Relaxed point defects in BeTe (F-43m)

Each is one defect in a periodic cell, named by the atoms that it adds and removes. Nearby atoms may have rearranged, and its site needn't be the most stable one. Unless it was free, the lattice is the bulk crystal's, which may come from another functional.

One interstitial H atom (Be27HTe27, charge +1), loosely relaxed in HSE06:
55
Lattice="-8.4583 0 8.4583 0 8.4583 8.4583 -8.4583 8.4583 0" pbc="T T T"
Be -2.835 2.84 0.015
Be -2.831 0.019 2.813
Be -5.641 2.831 2.817
Be -2.829 5.662 2.839
Be -0.083 2.916 2.85
Be -5.492 8.296 2.967
Te -4.236 4.252 4.223
Te -7.072 7.066 4.238
Te -9.881 9.896 4.22
Be -5.644 0.019 5.626
Be -8.443 2.842 5.622
Be -2.826 2.841 5.633
Be -11.282 5.665 5.633
Be -5.619 5.663 5.629
Be -8.467 8.501 5.643
Be -8.463 14.086 5.636
Be -2.773 8.412 5.685
Be -5.651 11.297 5.659
Te -7.062 4.295 7.016
Te -9.879 7.091 7.037
Te -12.697 9.897 7.035
Te -9.872 12.7 7.044
Te -4.224 7.06 7.063
Te -7.05 9.892 7.052
Be -5.608 2.917 8.374
Be -8.467 5.686 8.449
Be -11.273 8.501 8.449
Be -8.502 16.789 8.413
Be -5.639 8.473 8.458
Be -8.461 11.291 8.455
Be -11.279 14.086 8.454
Be -5.647 14.088 8.459
Te -15.647 10.037 9.727
Te -12.679 7.066 9.844
Te -9.9 4.295 9.854
Te -7.052 7.077 9.863
Te -9.864 9.891 9.866
Te -4.235 9.89 9.865
Te -12.695 12.705 9.873
Te -7.051 12.7 9.865
Te -9.885 15.501 9.88
H -14.393 9.767 10.98
Be -5.644 5.665 11.27
Be -8.457 8.474 11.276
Be -11.257 11.297 11.265
Be -8.457 14.089 11.269
Te -9.854 7.061 12.691
Te -12.628 9.9 12.746
Te -7.051 9.891 12.681
Te -15.501 12.707 12.678
Te -9.87 12.711 12.691
Te -12.693 15.534 12.681
Te -9.838 9.909 15.536
Te -12.682 12.711 15.504
Te -15.494 15.501 15.489

One interstitial H atom (Be27HTe27, atomic moments summing to 0.6 μB), relaxed in HSE06:
55
Lattice="-8.4583 0 8.4583 0 8.4583 8.4583 -8.4583 8.4583 0" pbc="T T T"
Be -2.81 0.033 2.825
Be -5.627 2.844 2.83
Be -8.441 5.666 2.823
Be -5.406 8.235 3.047
Te -4.214 4.251 4.244
Te -9.852 9.9 4.234
Te -7.041 7.035 4.282
Be -5.634 0.032 5.649
Be -8.462 2.854 5.63
Be -11.277 5.67 5.64
Be -8.438 8.484 5.648
Be -5.621 5.654 5.651
Be -11.263 11.291 5.655
Te -7.05 4.298 7.016
Te -9.868 7.093 7.047
Te -4.218 7.077 7.059
Te -12.684 9.899 7.066
Te -7.041 9.901 7.057
Te -9.859 12.723 7.058
Be -5.626 2.914 8.404
Be -11.286 2.854 8.455
Be -14.092 5.665 8.476
Be -8.459 5.675 8.457
Be -2.805 5.668 8.474
Be -11.268 8.483 8.478
Be -5.628 8.481 8.465
Be -8.451 11.303 8.466
Te -15.786 10.206 9.59
Te -9.899 4.298 9.866
Te -12.629 7.03 9.876
Te -7.047 7.085 9.87
Te -9.859 9.9 9.876
Te -4.222 9.906 9.871
Te -12.685 12.726 9.873
Te -7.04 12.717 9.876
Te -9.852 15.554 9.875
H -14.691 8.974 10.663
Be -8.513 2.915 11.292
Be -11.263 5.652 11.297
Be -5.635 5.672 11.282
Be -8.451 8.481 11.289
Be -11.274 11.296 11.277
Te -9.857 7.076 12.699
Te -12.655 9.905 12.719
Te -7.045 9.906 12.694
Te -15.502 12.726 12.69
Te -9.871 12.73 12.678
Te -12.685 15.55 12.69
Be -11.274 8.477 14.1
Be -14.098 11.296 14.1
Be -16.9 14.127 14.113
Te -9.907 9.909 15.467
Te -12.696 12.729 15.503
Te -15.499 15.554 15.525
Be -8.515 8.493 16.861

One interstitial H atom (Be27HTe27, charge -1), loosely relaxed in HSE06:
55
Lattice="-8.4583 0 8.4583 0 8.4583 8.4583 -8.4583 8.4583 0" pbc="T T T"
Be -5.661 5.667 0.023
Be -2.801 0.09 2.811
Be -5.649 2.844 2.838
Be -8.466 5.668 2.826
Be -2.83 5.66 2.831
Be -5.65 8.469 2.841
Te -4.241 4.261 4.246
Te -7.072 7.08 4.253
Te -9.859 9.918 4.253
Be -5.679 0.09 5.686
Be -2.833 2.842 5.658
Be -8.476 2.871 5.655
Be -5.655 5.659 5.661
Be -0.018 5.665 5.665
Be -8.518 8.434 5.709
Be -2.837 8.472 5.65
Be -5.715 11.215 5.72
Te -9.932 7.02 7.014
Te -7.076 4.287 7.077
Te -4.247 7.081 7.073
Te -7.088 9.831 7.096
Te -12.696 9.916 7.09
Te -9.876 12.715 7.069
Be -11.238 8.434 8.428
Be -8.471 0.047 8.475
Be -11.292 2.871 8.471
Be -5.65 2.871 8.476
Be -2.822 5.665 8.468
Be -8.469 5.786 8.479
Be -5.697 8.432 8.528
Be -8.469 11.267 8.476
Te -9.869 4.286 9.871
Te -7.001 7.015 9.946
Te -12.696 7.083 9.874
Te -9.85 9.832 9.858
Te -15.512 9.915 9.89
Te -4.245 9.917 9.865
Te -12.621 12.67 9.864
Te -7.066 12.716 9.881
Te -9.878 15.554 9.878
Be -11.226 11.214 11.232
Be -8.471 2.868 11.295
Be -8.42 8.432 11.25
Be -13.567 13.687 11.837
Te -9.866 12.674 12.625
Te -9.874 7.078 12.699
Te -12.704 9.888 12.702
Te -7.082 9.918 12.7
H -12.719 12.85 12.691
Te -12.695 15.742 12.71
Te -15.54 12.669 12.78
Be -11.862 13.664 13.543
Te -9.889 9.914 15.516
Te -12.779 12.674 15.539
Te -15.524 15.554 15.528
